Relaxed crystal structures

Ag2HgSnTeSe3 (Cm), relaxed in r2SCAN+rVV10:
{"group": "Cm", "cell": {"a": 8.708, "b": 8.534, "c": 7.529, "beta": 124.4}, "sites": [["Ag", "4b", 0, 0.2271, 0], ["Hg", "2a", 0.4584, 0, 0.4826], ["Sn", "2a", 0.9614, 0, 0.4817], ["Te", "2a", 0.3463, 0, 0.7618], ["Se", "2a", 0.8399, 0, 0.7202], ["Se", "4b", 0.36, 0.2592, 0.2339]]}

Cu2HgSnTeS3 (Cm), relaxed in r2SCAN+rVV10:
{"group": "Cm", "cell": {"a": 8.088, "b": 8.08, "c": 6.887, "beta": 125.08}, "sites": [["Cu", "4b", 0, 0.223, 0], ["Hg", "2a", 0.4877, 0, 0.4637], ["Sn", "2a", 0.9663, 0, 0.4672], ["Te", "2a", 0.3776, 0, 0.7745], ["S", "2a", 0.878, 0, 0.7533], ["S", "4b", 0.3445, 0.2609, 0.1955]]}

HgAu2SnTeS3 (Cm), relaxed in r2SCAN+rVV10:
{"group": "Cm", "cell": {"a": 8.641, "b": 8.08, "c": 7.368, "beta": 126.09}, "sites": [["Au", "4b", 0, 0.1874, 0], ["Hg", "2a", 0.3469, 0, 0.5], ["Sn", "2a", 0.8917, 0, 0.5085], ["Te", "2a", 0.2872, 0, 0.8212], ["S", "2a", 0.7591, 0, 0.7249], ["S", "4b", 0.3206, 0.2569, 0.2712]]}

HgAu2SnS4 (I-42m), relaxed in r2SCAN+rVV10:
{"group": "I-42m", "cell": {"a": 5.778, "c": 11.475}, "sites": [["Hg", "2a", 0, 0, 0], ["Sn", "2b", 0, 0, 0.5], ["Au", "4d", 0, 0.5, 0.25], ["S", "8i", 0.2603, 0.2603, 0.1272]]}

Cu2ZnSnS4 (I-4), relaxed in r2SCAN+rVV10:
{"group": "I-4", "cell": {"a": 5.391, "c": 10.778}, "sites": [["Cu", "2a", 0, 0, 0], ["Cu", "2c", 0, 0.5, 0.25], ["Zn", "2d", 0, 0.5, 0.75], ["Sn", "2b", 0, 0, 0.5], ["S", "8g", 0.235, 0.2418, 0.1293]]}
